Relaxed structures: CuBO2

Films of CuBO2 with (110) faces were cut to different thicknesses. Each has the bulk's composition, and bare surfaces. Indices refer to the conventional cell of the ordered crystal (I-42d). The in-plane lattice was held at the bulk's, and all atoms relaxed.

CuBO2 (I-42d), relaxed in HSE06:
{"group": "I-42d", "cell": {"a": 4.342, "c": 6.815}, "sites": [["B", "4b", 0, 0, 0.5], ["Cu", "4a", 0, 0, 0], ["O", "8d", 0.1283, 0.25, 0.625]]}

CuBO2 (I-42d), relaxed in r2SCAN+D3(BJ)-ATM:
{"group": "I-42d", "cell": {"a": 4.317, "c": 6.841}, "sites": [["B", "4b", 0, 0, 0.5], ["Cu", "4a", 0, 0, 0], ["O", "8d", 0.131, 0.25, 0.625]]}

The (110) surface of CuBO2 (I-42d), 6.1 Å film, relaxed in HSE06:
16
Lattice="4.586 0.0489 0 -0.5231 4.5564 0 0 0 18.2646" pbc="T T F"
O 0.332 1.275 6.393
Cu 1.819 2.528 6.527
B 0 0.243 7.172
O 2.733 4.26 7.208
Cu 4.122 2.31 8
O 0.407 4.16 8.022
B 1.81 4.517 8.389
O 2.475 1.383 8.745
O 2.213 3.661 9.52
B 2.072 2.238 9.876
O 0.669 1.881 10.243
Cu 3.86 4.588 10.264
O 2.994 1.982 11.056
B -0.262 2.522 11.093
Cu 2.081 0.25 11.738
O 0.07 3.553 11.871

The (110) surface of CuBO2 (I-42d), 6.1 Å film, relaxed in PBEsol:
16
Lattice="4.5939 0 0 -0.5726 4.558 0 0 0 18.2646" pbc="T T F"
O 0.383 1.27 6.397
Cu 1.804 2.519 6.631
B -0.007 0.259 7.21
O 2.662 4.232 7.196
Cu 4.088 2.232 7.912
O 0.331 4.144 8.074
B 1.755 4.492 8.395
O 2.485 1.363 8.743
O 2.199 3.642 9.522
B 2.041 2.213 9.869
O 0.617 1.865 10.191
Cu 3.801 4.511 10.352
O 2.949 1.953 11.068
B -0.293 2.538 11.055
Cu 2.091 0.24 11.633
O 0.097 3.549 11.868

The (110) surface of CuBO2 (I-42d), 6.1 Å film, relaxed in r2SCAN:
16
Lattice="4.5946 0.0257 0 -0.5471 4.5619 0 0 0 18.2646" pbc="T T F"
O 0.375 1.271 6.391
Cu 1.814 2.536 6.583
B 0.007 0.253 7.188
O 2.709 4.254 7.199
Cu 4.072 2.274 7.907
O 0.374 4.153 8.045
B 1.784 4.508 8.393
O 2.484 1.37 8.749
O 2.21 3.651 9.516
B 2.058 2.227 9.872
O 0.648 1.872 10.22
Cu 3.798 4.555 10.357
O 2.982 1.973 11.066
B -0.267 2.534 11.076
Cu 2.088 0.255 11.682
O 0.102 3.552 11.874

The (110) surface of CuBO2 (I-42d), 6.1 Å film, relaxed in r2SCAN+D3(BJ)-ATM:
16
Lattice="4.5846 0.0259 0 -0.5457 4.5521 0 0 0 18.2646" pbc="T T F"
O 0.374 1.264 6.392
Cu 1.813 2.525 6.596
B -0.001 0.252 7.191
O 2.694 4.245 7.2
Cu 4.089 2.267 7.934
O 0.365 4.148 8.058
B 1.778 4.501 8.395
O 2.479 1.373 8.746
O 2.206 3.649 9.518
B 2.051 2.225 9.87
O 0.638 1.872 10.207
Cu 3.816 4.543 10.331
O 2.967 1.969 11.064
B -0.274 2.528 11.073
Cu 2.086 0.249 11.669
O 0.101 3.541 11.873

The (110) surface of CuBO2 (I-42d), 9.1 Å film, relaxed in HSE06:
24
Lattice="4.586 0.0489 0 -0.5231 4.5564 0 0 0 21.3037" pbc="T T F"
O 0.294 1.336 6.42
Cu 1.824 2.543 6.533
B -0.021 0.277 7.158
O 2.726 4.284 7.202
O 0.413 4.167 7.974
Cu 4.221 2.275 8.19
B 1.809 4.546 8.363
O 2.432 1.404 8.741
O 2.197 3.682 9.51
B 2.026 2.247 9.887
Cu 4.058 4.593 9.929
O 0.6 1.961 10.226
O 2.893 1.986 11.078
B 4.319 2.271 11.417
Cu 1.765 4.569 11.375
O -0.096 3.657 11.793
O 0.139 1.38 12.563
B -0.484 4.521 12.941
Cu 1.928 2.25 13.113
O 2.706 4.191 13.329
B 2.272 0.301 14.145
O 0.433 4.26 14.102
Cu 4.117 2.567 14.77
O 2.587 1.361 14.884

The (110) surface of CuBO2 (I-42d), 9.1 Å film, relaxed in PBEsol:
24
Lattice="4.5939 0 0 -0.5726 4.558 0 0 0 21.3037" pbc="T T F"
O 0.36 1.312 6.437
Cu 1.816 2.524 6.662
B -0.024 0.283 7.223
O 2.657 4.249 7.213
O 0.346 4.127 8.04
Cu 4.178 2.184 8.11
B 1.755 4.517 8.391
O 2.43 1.391 8.753
O 2.185 3.671 9.541
Cu 4.572 0.033 9.936
B 2.001 2.232 9.903
O 0.56 1.962 10.203
O 2.857 1.962 11.101
Cu 2.275 0.033 11.368
B 4.298 2.232 11.401
O -0.112 3.671 11.763
O 0.133 1.391 12.551
B -0.542 4.517 12.912
Cu 1.881 2.184 13.194
O 2.643 4.127 13.263
B 2.272 0.283 14.081
O 0.36 4.249 14.091
Cu 4.113 2.524 14.642
O 2.657 1.312 14.866

The (110) surface of CuBO2 (I-42d), 9.1 Å film, relaxed in r2SCAN:
24
Lattice="4.5946 0.0257 0 -0.5471 4.5619 0 0 0 21.3037" pbc="T T F"
O 0.349 1.321 6.425
Cu 1.829 2.542 6.606
B -0.014 0.28 7.187
O 2.7 4.276 7.203
O 0.383 4.145 8.005
Cu 4.176 2.229 8.115
B 1.784 4.535 8.375
O 2.429 1.396 8.749
O 2.198 3.679 9.52
Cu 4.581 0.043 9.937
B 2.01 2.244 9.896
O 0.574 1.969 10.212
O 2.871 1.982 11.092
Cu 2.283 0.031 11.366
B 4.308 2.257 11.408
O -0.099 3.666 11.784
O 0.131 1.383 12.554
B -0.513 4.522 12.929
Cu 1.878 2.216 13.189
O 2.68 4.158 13.299
B 2.283 0.293 14.117
O 0.403 4.264 14.101
Cu 4.126 2.555 14.697
O 2.646 1.334 14.879

The (110) surface of CuBO2 (I-42d), 9.1 Å film, relaxed in r2SCAN+D3(BJ)-ATM:
24
Lattice="4.5846 0.0259 0 -0.5457 4.5521 0 0 0 21.3037" pbc="T T F"
O 0.346 1.319 6.428
Cu 1.827 2.535 6.614
B -0.017 0.28 7.19
O 2.691 4.267 7.205
O 0.38 4.136 8.012
Cu 4.178 2.223 8.13
B 1.78 4.526 8.378
O 2.424 1.395 8.751
O 2.194 3.672 9.522
Cu 4.572 0.041 9.94
B 2.005 2.24 9.896
O 0.571 1.965 10.211
O 2.863 1.978 11.093
Cu 2.28 0.028 11.363
B 4.298 2.253 11.408
O -0.098 3.659 11.781
O 0.132 1.382 12.553
B -0.513 4.513 12.926
Cu 1.885 2.21 13.173
O 2.672 4.149 13.292
B 2.276 0.293 14.113
O 0.399 4.254 14.098
Cu 4.119 2.548 14.689
O 2.639 1.332 14.876

The (110) surface of CuBO2 (I-42d), 12.2 Å film, relaxed in HSE06:
32
Lattice="4.586 0.0489 0 -0.5231 4.5564 0 0 0 24.3429" pbc="T T F"
O 0.294 1.343 6.401
Cu 1.82 2.554 6.517
B -0.023 0.287 7.143
O 2.724 4.295 7.188
O 0.41 4.18 7.964
Cu 4.217 2.291 8.164
B 1.807 4.56 8.349
O 2.429 1.423 8.714
O 2.195 3.702 9.5
Cu 0 0.001 9.923
B 2.03 2.262 9.862
O 0.61 1.974 10.216
O 2.91 1.984 11.036
B 4.323 2.288 11.393
Cu 1.769 4.54 11.404
O -0.123 3.666 11.791
O 0.139 1.388 12.552
Cu 2.031 2.262 12.939
B 4.062 4.566 12.95
O 2.649 4.262 13.307
O 0.349 4.253 14.127
Cu -0.261 2.279 14.419
B 1.769 4.54 14.481
O 2.457 1.424 14.843
O 2.168 3.702 15.629
B 2.069 2.282 15.994
Cu 3.955 4.569 16.179
O 0.671 1.902 16.379
O 2.985 2.016 17.155
B -0.284 2.565 17.199
Cu 2.082 0.276 17.826
O 0.033 3.621 17.942

The (110) surface of CuBO2 (I-42d), 12.2 Å film, relaxed in PBEsol:
32
Lattice="4.5939 0 0 -0.5726 4.558 0 0 0 24.3429" pbc="T T F"
O 0.361 1.309 6.434
Cu 1.811 2.528 6.658
B -0.026 0.284 7.222
O 2.655 4.251 7.21
O 0.344 4.128 8.043
Cu 4.173 2.187 8.099
B 1.755 4.522 8.391
O 2.424 1.4 8.741
O 2.191 3.683 9.54
Cu 4.58 0.061 9.935
B 2.009 2.243 9.893
O 0.576 1.979 10.219
O 2.882 1.951 11.071
B 4.306 2.261 11.403
Cu 1.713 4.532 11.402
O -0.155 3.702 11.772
O 0.131 1.423 12.571
Cu 2 2.253 12.941
B 4.02 4.54 12.94
O 2.596 4.23 13.272
O 0.289 4.258 14.124
Cu 4.294 2.34 14.408
B 1.722 4.522 14.45
O 2.477 1.404 14.803
O 2.137 3.679 15.602
B 2.041 2.243 15.952
Cu 3.887 4.466 16.244
O 0.63 1.849 16.3
O 2.941 1.972 17.132
B -0.312 2.563 17.121
Cu 2.097 0.249 17.685
O 0.075 3.588 17.909

The (110) surface of CuBO2 (I-42d), 12.2 Å film, relaxed in r2SCAN:
32
Lattice="4.5946 0.0257 0 -0.5471 4.5619 0 0 0 24.3429" pbc="T T F"
O 0.35 1.322 6.411
Cu 1.826 2.549 6.592
B -0.014 0.284 7.177
O 2.7 4.281 7.193
O 0.383 4.151 7.999
Cu 4.171 2.238 8.092
B 1.785 4.544 8.366
O 2.424 1.41 8.727
O 2.202 3.694 9.512
Cu -0.004 0.04 9.931
B 2.018 2.256 9.875
O 0.59 1.986 10.214
O 2.896 1.972 11.051
B 4.315 2.28 11.396
Cu 1.738 4.542 11.399
O -0.143 3.687 11.785
O 0.131 1.406 12.558
Cu 2.012 2.261 12.944
B 4.041 4.561 12.947
O 2.622 4.253 13.292
O 0.316 4.267 14.129
Cu -0.278 2.321 14.412
B 1.744 4.537 14.467
O 2.476 1.413 14.831
O 2.151 3.691 15.616
B 2.059 2.263 15.977
O 0.656 1.87 16.344
Cu 3.897 4.519 16.251
O 2.974 2 17.15
B -0.287 2.565 17.166
Cu 2.1 0.268 17.75
O 0.077 3.603 17.932

The (110) surface of CuBO2 (I-42d), 12.2 Å film, relaxed in r2SCAN+D3(BJ)-ATM:
32
Lattice="4.5846 0.0259 0 -0.5457 4.5521 0 0 0 24.3429" pbc="T T F"
O 0.349 1.318 6.418
Cu 1.825 2.54 6.605
B -0.016 0.282 7.183
O 2.691 4.271 7.198
O 0.38 4.141 8.008
Cu 4.178 2.229 8.116
B 1.781 4.534 8.371
O 2.419 1.409 8.73
O 2.199 3.689 9.517
Cu -0.004 0.039 9.936
B 2.014 2.253 9.878
O 0.586 1.985 10.214
O 2.887 1.968 11.054
B 4.304 2.277 11.397
Cu 1.732 4.534 11.399
O -0.143 3.68 11.786
O 0.13 1.404 12.557
Cu 2.005 2.258 12.944
B 4.031 4.553 12.946
O 2.614 4.244 13.289
O 0.313 4.261 14.129
Cu -0.277 2.316 14.407
B 1.741 4.529 14.465
O 2.472 1.413 14.826
O 2.146 3.685 15.613
B 2.053 2.258 15.972
Cu 3.905 4.505 16.227
O 0.653 1.865 16.335
O 2.964 1.995 17.145
B -0.289 2.558 17.16
Cu 2.098 0.264 17.738
O 0.076 3.594 17.925

The (110) surface of CuBO2 (I-42d), 15.2 Å film, relaxed in HSE06:
40
Lattice="4.586 0.0489 0 -0.5231 4.5564 0 0 0 27.3821" pbc="T T F"
O 0.293 1.349 6.386
Cu 1.82 2.559 6.505
B -0.024 0.292 7.127
O 2.722 4.302 7.172
O 0.409 4.186 7.948
Cu 4.221 2.295 8.155
B 1.806 4.567 8.334
O 2.428 1.429 8.699
O 2.193 3.708 9.484
B 2.029 2.269 9.848
Cu 4.584 0.06 9.903
O 0.609 1.982 10.201
O 2.908 1.992 11.022
B 4.322 2.298 11.379
Cu 1.771 4.55 11.39
O -0.126 3.679 11.766
O 0.136 1.403 12.54
Cu 2.034 2.271 12.931
B -0.52 4.528 12.924
O 2.659 4.271 13.297
O 0.366 4.246 14.085
Cu 4.327 2.295 14.451
B 1.773 4.552 14.458
O 2.429 1.427 14.842
O 2.167 3.704 15.616
B 2.029 2.274 16.003
Cu 4.064 4.574 15.992
O 0.615 1.968 16.36
O 2.902 2.006 17.181
Cu 2.291 0.036 17.479
B 4.322 2.294 17.534
O -0.1 3.684 17.898
O 0.135 1.405 18.683
B -0.487 4.542 19.048
Cu 1.928 2.27 19.227
O 2.702 4.21 19.434
O 0.429 4.277 20.21
B 2.269 0.316 20.255
Cu 4.113 2.584 20.877
O 2.586 1.373 20.996

The (110) surface of CuBO2 (I-42d), 15.2 Å film, relaxed in PBEsol:
40
Lattice="4.5939 0 0 -0.5726 4.558 0 0 0 27.3821" pbc="T T F"
O 0.36 1.311 6.434
Cu 1.811 2.528 6.658
B -0.027 0.285 7.222
O 2.654 4.252 7.211
O 0.344 4.128 8.042
Cu 4.172 2.187 8.1
B 1.753 4.523 8.391
O 2.422 1.401 8.742
O 2.19 3.685 9.54
Cu 4.576 0.069 9.928
B 2.007 2.245 9.894
O 0.574 1.982 10.219
O 2.881 1.953 11.073
B 4.306 2.267 11.403
Cu 1.715 4.533 11.407
O -0.16 3.71 11.763
O 0.135 1.433 12.57
Cu 2.014 2.271 12.942
B -0.569 4.549 12.931
O 2.608 4.246 13.285
O 0.311 4.246 14.097
Cu -0.283 2.271 14.44
B 1.728 4.549 14.451
O 2.432 1.433 14.812
O 2.137 3.71 15.619
B 2.009 2.267 15.979
Cu 4.012 4.533 15.976
O 0.584 1.953 16.31
O 2.871 1.982 17.163
Cu 2.279 0.069 17.455
B 4.304 2.245 17.488
O -0.107 3.685 17.842
O 0.125 1.401 18.64
B -0.544 4.523 18.991
Cu 1.875 2.187 19.282
O 2.641 4.128 19.341
B 2.27 0.285 20.16
O 0.357 4.252 20.171
Cu 4.108 2.528 20.724
O 2.657 1.311 20.948

The (110) surface of CuBO2 (I-42d), 15.2 Å film, relaxed in r2SCAN:
40
Lattice="4.5946 0.0257 0 -0.5471 4.5619 0 0 0 27.3821" pbc="T T F"
O 0.351 1.324 6.401
Cu 1.826 2.552 6.581
B -0.014 0.287 7.167
O 2.7 4.284 7.184
O 0.383 4.153 7.989
Cu 4.167 2.242 8.08
B 1.785 4.546 8.358
O 2.423 1.412 8.72
O 2.201 3.697 9.504
Cu 4.588 0.074 9.914
B 2.017 2.26 9.868
O 0.589 1.99 10.207
O 2.895 1.976 11.045
B 4.316 2.288 11.388
Cu 1.744 4.543 11.391
O -0.147 3.699 11.765
O 0.133 1.42 12.552
Cu 2.025 2.277 12.938
B 4.048 4.572 12.927
O 2.635 4.269 13.292
O 0.338 4.256 14.09
Cu -0.272 2.264 14.444
B 1.75 4.559 14.455
O 2.431 1.433 14.83
O 2.151 3.712 15.617
B 2.018 2.275 15.994
Cu 4.041 4.555 15.991
O 0.598 1.963 16.337
O 2.887 2.003 17.175
Cu 2.291 0.061 17.468
B 4.314 2.272 17.514
O -0.096 3.684 17.878
O 0.126 1.4 18.663
B -0.513 4.534 19.024
Cu 1.869 2.229 19.302
O 2.68 4.166 19.394
B 2.284 0.3 20.215
O 0.403 4.272 20.198
Cu 4.124 2.565 20.801
O 2.648 1.337 20.981

The (110) surface of CuBO2 (I-42d), 15.2 Å film, relaxed in r2SCAN+D3(BJ)-ATM:
40
Lattice="4.5846 0.0259 0 -0.5457 4.5521 0 0 0 27.3821" pbc="T T F"
O 0.348 1.321 6.411
Cu 1.825 2.542 6.597
B -0.017 0.285 7.177
O 2.691 4.273 7.191
O 0.38 4.142 8
Cu 4.177 2.231 8.109
B 1.78 4.536 8.365
O 2.418 1.412 8.724
O 2.199 3.691 9.511
Cu -0.006 0.049 9.92
B 2.014 2.257 9.872
O 0.587 1.988 10.209
O 2.888 1.971 11.049
B 4.306 2.284 11.391
Cu 1.735 4.54 11.396
O -0.146 3.692 11.767
O 0.134 1.418 12.553
Cu 2.019 2.273 12.939
B 4.038 4.562 12.928
O 2.627 4.259 13.291
O 0.335 4.246 14.091
Cu 4.311 2.286 14.443
B 1.746 4.549 14.454
O 2.426 1.431 14.829
O 2.146 3.705 15.615
B 2.013 2.271 15.991
Cu 4.027 4.553 15.986
O 0.595 1.958 16.333
O 2.879 2.001 17.173
Cu 2.286 0.062 17.462
B 4.306 2.27 17.51
O -0.093 3.679 17.871
O 0.126 1.399 18.658
B -0.512 4.523 19.018
Cu 1.884 2.218 19.273
O 2.672 4.155 19.382
B 2.276 0.298 20.205
O 0.399 4.26 20.191
Cu 4.117 2.555 20.785
O 2.64 1.334 20.971
